Relaxed structures from a DFT study of the gas-phase reaction MoOCl4 + Si(OH)(CH3)(OSiH3)2 → MoO(OSi(CH3)(OSiH3)2)Cl3 + HCl; second reactant: a molecular model of a silanol beside a methyl, surface modeled: a low-k organosilicate

They can include metastable forms and fragments. Learned potentials proposed many of the starting structures.

A free molecule (1 C, 3 Cl, 9 H, 1 Mo, 4 O and 3 Si atoms, singlet), relaxed in ωB97X-D3(BJ):
21
pbc="F F F"
Mo -1.707 1.746 -0.482
C 0.472 0.002 2.661
H 0.754 -1.044 2.86
H 1.204 0.656 3.158
H -0.522 0.19 3.092
Si 0.446 0.324 0.86
O -0.169 1.848 0.533
O 1.894 0.14 0.188
Si 2.643 -0.098 -1.267
H 1.808 -0.993 -2.106
H 3.941 -0.752 -0.979
H 2.864 1.199 -1.942
O -0.709 -0.524 0.051
Si -0.997 -1.983 -0.693
H 0.085 -2.905 -0.263
H -0.966 -1.803 -2.158
H -2.309 -2.484 -0.234
Cl -3.258 0.48 -1.611
Cl -2.927 1.259 1.416
Cl -0.378 1.45 -2.364
O -2.169 3.292 -0.722

The reactants' complex (1 C, 4 Cl, 10 H, 1 Mo, 4 O and 3 Si atoms, singlet), relaxed in ωB97X-D3(BJ):
23
pbc="F F F"
Mo -3.209 0.31 -0.2
Cl -3.343 -1.769 0.747
Cl -2.186 -0.633 -2.014
Cl -2.426 2.348 -0.884
Cl -3.483 1.208 1.905
O -4.736 0.432 -0.753
C 0.193 -2.416 0.101
H -0.151 -2.831 1.06
H -0.555 -2.655 -0.668
H 1.143 -2.902 -0.172
Si 0.438 -0.604 0.241
O -0.989 0.17 0.674
H -0.957 0.628 1.523
O 0.98 0.028 -1.145
Si 1.077 1.48 -1.92
H 2.423 1.568 -2.539
H 0.033 1.557 -2.967
H 0.907 2.584 -0.943
O 1.448 -0.217 1.463
Si 3.003 0.31 1.59
H 3.939 -0.792 1.253
H 3.23 1.447 0.661
H 3.221 0.749 2.988
